Relaxed structures from a DFT study of gaseous CH2NH2; name: aminomethyl radical

They can include metastable forms and fragments. An ion may have rearranged or come apart. Learned potentials proposed many of the starting structures.

The neutral form of the molecule with SMILES [CH2]N (1 C, 4 H and 1 N atoms, doublet), relaxed in ωB97X-D3(BJ):
6
pbc="F F F"
C 0.66 0.152 0.052
N -0.676 -0.229 -0.042
H 1.093 0.17 1.044
H 1.296 -0.09 -0.791
H -1.095 -0.118 -0.953
H -1.278 0.115 0.69

The cation of the molecule with SMILES [CH2]N (1 C, 4 H and 1 N atoms, charge +1, singlet), relaxed in ωB97X-D3(BJ):
6
pbc="F F F"
C 0.63 0.051 0.062
N -0.632 -0.051 -0.062
H 1.061 0.225 1.044
H 1.265 -0.036 -0.815
H -1.068 -0.214 -0.967
H -1.256 0.026 0.739

The anion of the molecule with SMILES [CH2]N (1 C, 4 H and 1 N atoms, charge -1, singlet), relaxed in ωB97X-D3(BJ):
6
pbc="F F F"
C 0.669 -0.346 0.246
N -0.75 -0.133 -0.199
H 1.129 0.614 0.563
H 1.247 -0.697 -0.626
H -0.927 0.798 -0.579
H -1.369 -0.236 0.594

The neutral form of the molecule with SMILES [CH]N (1 C, 3 H and 1 N atoms, singlet), relaxed in ωB97X-D3(BJ):
5
pbc="F F F"
C 0.781 -0.564 0.036
N -0.416 -0.037 0.002
H 1.492 0.285 -0.013
H -1.228 -0.639 0.034
H -0.629 0.956 -0.06

The cation of the molecule with SMILES [CH]N (1 C, 3 H and 1 N atoms, charge +1, doublet), relaxed in ωB97X-D3(BJ):
5
pbc="F F F"
C 0.732 -0.392 0.02
N -0.462 -0.019 -0.004
H 1.688 0.134 0.013
H -1.23 -0.697 0.009
H -0.728 0.973 -0.038
